Fr2KAsH2F4 (I4/mmm)

This crystal was modelled from Fr2RbBiF6 (Fm-3m; itself a constructed crystal) by replacing 33.3% of the F by H in an ordered pattern, then replacing Rb by K, then replacing Bi by As.

We optimised the atoms and lattice with plane-wave r2SCAN in our DFT code, keeping the symmetry. For comparison we relaxed it with the hybrid HSE06 (our DFT code) and PBEsol (our DFT code).

Computing times, on virtual CPUs of a shared Intel Xeon server
Method | k-points | One run
r2SCAN (our DFT code) | 5×5×5 | 65 s on 1 CPU
PBEsol (our DFT code) | 5×5×5 | 56 s on 1 CPU
MS-PBEl (VASP) | 5×5×5 | not given
DD-r2SCANH+SOC (our DFT code) | 3×3×3 | 8.6 min on 4 CPUs
HSE06 (our DFT code) | 3×3×3 | 1.8 min on 1 CPU
One run is the wall time to compute the 10-atom cell from scratch, at fixed geometry with those k-points, plus any analysis of its bands, orbitals and charges, which differs between methods. One run of DD-r2SCANH+SOC (our DFT code) leaves out the run for its permittivity. Semilocal runs correct the energies, forces and stresses of HSE06 (our DFT code) for a coarse k-mesh, and a single run's time leaves them out.

The HSE06 k-mesh is coarse, which can put its gap about 0.05 eV off.

{"space_group": "I4/mmm (No. 139)", "abc_angstrom": [6.589, 6.589, 9.258], "angles": [90, 90, 90], "sites": [["F", "8h", 0.2774, 0.2774, 0], ["H", "4e", 0, 0, 0.2902], ["K", "2a", 0, 0, 0], ["As", "2b", 0, 0, 0.5], ["Fr", "4d", 0, 0.5, 0.25]]}

K has 4 F at 2.59 and 2 H at 2.69 Å; As has 4 F at 2.07 and 2 H at 1.94 Å.

Band gap (eV): r2SCAN gives 2.55, HSE06 gives 3.08, PBEsol gives 2.06
Formation energy (eV/atom): r2SCAN gives −1.749, HSE06 gives −1.632, PBEsol gives −1.641
Volume per atom (Å³): r2SCAN gives 20.10, HSE06 gives 20.60, PBEsol gives 19.69
Bulk modulus (GPa): HSE06 gives 26, PBEsol gives 29
Harmonic-mean electron mass (m_e): PBEsol gives 0.744
Harmonic-mean hole mass (m_e): r2SCAN gives 0.96, HSE06 gives 0.97, PBEsol gives 0.82

In r2SCAN the gap is indirect; the valence edge is mainly H s; the conduction edge is mainly As p and Fr s. The hybrid DD-r2SCANH+SOC in our DFT code disagrees on the band gap, giving 4.33 eV.

At 0 K, r2SCAN finds it unstable, with imaginary vibration at the zone centre (down to 257i cm⁻¹).